Relaxed structures from a DFT study of the aqueous cleavage of the Ga-O bond of Ga(OH)2(H2O)-OGa(OH)2(H2O) (a cluster model of Ga2O3) by OH⁻; 3 further explicit waters, hydrolysis

They can include metastable forms and fragments. Learned potentials proposed many of the starting structures.

The reactants' complex (2 Ga, 15 H and 11 O atoms, charge -1, singlet), relaxed in B3LYP-D4 in a continuum of water:
28
pbc="F F F"
O 1.285 3.102 -1.613
Ga 0.088 2.347 -0.431
O 1.068 2.182 1.147
O -1.541 3.188 -0.222
O -0.38 0.587 -1.036
Ga -1.86 -0.352 -0.286
O -1.98 -2.033 -1.049
O -1.576 -0.675 1.52
O 0.457 -3.208 -0.534
O -3.197 0.883 -0.639
O 1.764 -0.928 -1.429
O 2.599 0.008 1.026
O 0.792 -1.952 1.934
H 0.886 3.237 -2.485
H 0.483 2.08 1.913
H 2.075 0.859 1.106
H -2.255 2.528 -0.345
H -2.189 -1.989 -1.994
H -0.064 -1.46 1.832
H -0.443 -2.864 -0.762
H 1.381 -1.809 -1.198
H -1.613 0.146 2.033
H 2.218 -0.638 -0.604
H -3.987 0.73 -0.101
H 0.421 0.01 -1.225
H 3.485 0.198 1.367
H 0.601 -2.882 0.386
H 1.481 -1.296 1.688

The products' complex (2 Ga, 15 H and 11 O atoms, charge -1, singlet), relaxed in B3LYP-D4 in a continuum of water:
28
pbc="F F F"
O 2.418 -1.513 3.003
Ga 1.262 -1.038 1.635
O 2.085 0.192 0.46
O 0.722 -2.584 0.749
O -0.326 -0.218 2.154
Ga -1.044 1.505 -1.176
O 0.528 0.416 -1.584
O -1.976 0.623 0.144
O -0.412 3.151 -0.622
O -1.993 1.634 -2.75
O 1.52 2.769 1.308
O -2.889 -1.573 -1.078
O -0.239 -2.072 -1.707
H 2.834 -0.733 3.399
H 3.002 -0.042 0.249
H 1.195 0.374 -0.811
H 1.405 -3.27 0.77
H 0.245 -0.553 -1.72
H -1.374 0.318 0.871
H -0.151 0.592 2.655
H -0.048 3.667 -1.357
H -2.462 0.809 -2.946
H 0.825 2.968 0.636
H 1.807 1.86 1.064
H -3.25 -2.19 -0.425
H -2.61 -0.766 -0.557
H -1.21 -1.995 -1.545
H 0.134 -2.33 -0.818
